Relaxed surfaces of LuPtPb (F-43m)

Miller indices refer to the conventional cell with roughly a = 6.5 Å. A slab's termination, or an adsorbate's site, needn't be the most stable one. Unless it was free, the lattice is the bulk crystal's, which may come from another functional.

A (110) slab (4 Lu, 4 Pb and 4 Pt atoms), relaxed in RPBE:
12
Lattice="4.7705 0 0 0 6.7465 0 0 0 22.3958" pbc="T T F"
Pb 0 3.45 7.347
Lu 0 0.102 7.833
Pt 2.385 1.704 7.758
Pt 0 4.995 9.94
Lu 2.385 3.312 9.961
Pb 2.385 6.676 10.089
Pb 0 3.303 12.307
Lu 0 6.685 12.434
Pt 2.385 1.622 12.456
Lu 2.385 3.475 14.563
Pt 0 5.077 14.638
Pb 2.385 0.077 15.049

A (110) slab with C added as an adsorbate (1 C, 8 Lu, 8 Pb and 8 Pt atoms), relaxed in RPBE with the first 12 atoms held:
25
Lattice="4.7705 6.7465 0 -4.7705 6.7465 0 0 0 22.3958" pbc="T T F"
Pb 0 3.45 6.097
Pb 0 10.197 6.097
Pt -2.385 8.451 6.508
Pt 2.385 8.451 6.508
Lu 0 0.102 6.583
Lu 0 6.849 6.583
Pt 0 4.995 8.69
Lu -2.385 10.058 8.711
Lu 2.385 10.058 8.711
Pt 0 11.742 8.69
Pb -2.385 6.676 8.839
Pb 2.385 6.676 8.839
Pb 0 3.262 11.035
Pb 0 10.054 11.097
Lu 0 6.746 11.204
Pt -2.386 8.378 11.16
Pt 2.386 8.378 11.16
Lu 0 13.384 11.158
Lu -2.316 3.394 13.353
Lu 2.316 3.394 13.353
C 0 3.84 13.432
Pt 0 11.797 13.387
Pt 0 5.718 13.797
Pb -2.534 6.886 13.817
Pb 2.534 6.886 13.817

A (110) slab with C added as an adsorbate (1 C, 8 Lu, 8 Pb and 8 Pt atoms), relaxed in RPBE with the first 12 atoms held:
25
Lattice="4.7705 6.7465 0 -4.7705 6.7465 0 0 0 22.3958" pbc="T T F"
Pb 0 3.45 6.097
Pb 0 10.197 6.097
Pt -2.385 8.451 6.508
Pt 2.385 8.451 6.508
Lu 0 0.102 6.583
Lu 0 6.849 6.583
Pt 0 4.995 8.69
Lu -2.385 10.058 8.711
Lu 2.385 10.058 8.711
Pt 0 11.742 8.69
Pb -2.385 6.676 8.839
Pb 2.385 6.676 8.839
Pb 0.057 3.353 11.122
Pt -2.385 8.338 11.108
Pt 2.385 8.451 11.142
Pb -0.057 10.1 11.122
Lu 0.017 6.715 11.182
Lu -0.017 13.462 11.182
Lu -2.385 3.71 13.183
Pt 0.367 5.167 13.431
Pt -0.367 11.914 13.431
Lu -2.385 9.723 13.478
Pb -2.385 6.657 13.822
C 2.385 5.229 13.88
Pb 2.385 7.476 14.031

A (110) slab (8 Lu, 8 Pb and 8 Pt atoms), relaxed in RPBE with the first 12 atoms held:
24
Lattice="4.7705 6.7465 0 -4.7705 6.7465 0 0 0 22.3958" pbc="T T F"
Pb 0 3.45 6.097
Pb 0 10.197 6.097
Pt -2.385 8.451 6.508
Pt 2.385 8.451 6.508
Lu 0 0.102 6.583
Lu 0 6.849 6.583
Pt 0 4.995 8.69
Lu -2.385 10.058 8.711
Lu 2.385 10.058 8.711
Pt 0 11.742 8.69
Pb -2.385 6.676 8.839
Pb 2.385 6.676 8.839
Pb 0 3.306 11.057
Pb 0 10.053 11.058
Lu 0 6.686 11.183
Pt -2.385 8.37 11.203
Pt 2.385 8.37 11.203
Lu 0 13.433 11.183
Lu -2.384 3.47 13.315
Lu 2.384 3.47 13.315
Pt 0 5.077 13.384
Pt 0 11.823 13.385
Pb -2.385 6.821 13.799
Pb 2.385 6.821 13.799

A (110) slab with CH3 added as an adsorbate (1 C, 3 H, 8 Lu, 8 Pb and 8 Pt atoms), relaxed in RPBE with the first 12 atoms held:
28
Lattice="4.7705 6.7465 0 -4.7705 6.7465 0 0 0 22.3958" pbc="T T F"
Pb 0 3.45 6.097
Pb 0 10.197 6.097
Pt -2.385 8.451 6.508
Pt 2.385 8.451 6.508
Lu 0 0.102 6.583
Lu 0 6.849 6.583
Pt 0 4.995 8.69
Lu -2.385 10.058 8.711
Lu 2.385 10.058 8.711
Pt 0 11.742 8.69
Pb -2.385 6.676 8.839
Pb 2.385 6.676 8.839
Pb 0.03 3.321 11.087
Lu 0.022 6.703 11.147
Pb -0.028 10.068 11.086
Lu -0.02 13.45 11.146
Pt -2.384 8.349 11.242
Pt 2.386 8.399 11.171
Lu -2.384 3.428 13.317
Pt -0.015 5.129 13.372
Pt 0.019 11.878 13.371
Lu 2.39 3.495 13.462
Pb -2.383 6.774 13.669
Pb 2.387 6.845 13.785
C -2.349 9.207 15.591
H 2.392 3.498 16.007
H -3.208 8.692 16.05
H -1.43 8.759 16.002

A (110) slab with CH3 added as an adsorbate (1 C, 3 H, 8 Lu, 8 Pb and 8 Pt atoms), relaxed in RPBE with the first 12 atoms held:
28
Lattice="4.7705 6.7465 0 -4.7705 6.7465 0 0 0 22.3958" pbc="T T F"
Pb 0 3.45 6.097
Pb 0 10.197 6.097
Pt -2.385 8.451 6.508
Pt 2.385 8.451 6.508
Lu 0 0.102 6.583
Lu 0 6.849 6.583
Pt 0 4.995 8.69
Lu -2.385 10.058 8.711
Lu 2.385 10.058 8.711
Pt 0 11.742 8.69
Pb -2.385 6.676 8.839
Pb 2.385 6.676 8.839
Pb 0.026 3.31 11.079
Pb -0.026 10.057 11.079
Lu 0.019 6.689 11.158
Pt -2.385 8.346 11.217
Pt 2.385 8.385 11.187
Lu -0.019 13.436 11.157
Lu -2.385 3.449 13.305
Lu 2.386 3.431 13.421
Pt 0.005 5.1 13.385
Pt -0.004 11.847 13.385
Pb -2.385 6.793 13.668
Pb 2.385 6.821 13.787
C -2.39 8.951 15.476
H 1.485 2.81 15.745
H -1.484 9.548 15.723
H -2.386 8.108 16.178

A (110) slab with CH3 added as an adsorbate (1 C, 3 H, 8 Lu, 8 Pb and 8 Pt atoms), relaxed in RPBE with the first 12 atoms held:
28
Lattice="4.7705 6.7465 0 -4.7705 6.7465 0 0 0 22.3958" pbc="T T F"
Pb 0 3.45 6.097
Pb 0 10.197 6.097
Pt -2.385 8.451 6.508
Pt 2.385 8.451 6.508
Lu 0 0.102 6.583
Lu 0 6.849 6.583
Pt 0 4.995 8.69
Lu -2.385 10.058 8.711
Lu 2.385 10.058 8.711
Pt 0 11.742 8.69
Pb -2.385 6.676 8.839
Pb 2.385 6.676 8.839
Pb 0.004 3.331 11.071
Pb 0.004 10.052 11.056
Lu -0.011 6.678 11.2
Pt -2.39 8.371 11.192
Pt 2.38 8.368 11.194
Lu 0.004 13.441 11.157
Lu 2.412 3.447 13.319
Lu -2.376 3.511 13.32
Pt 0.014 11.868 13.376
Pt 0.067 4.944 13.586
Pb 2.264 6.736 13.647
Pb -2.405 6.86 13.753
H -0.948 2.582 15.109
C -0.856 3.687 15.245
H -1.815 4.059 15.675
H -0.135 3.805 16.064
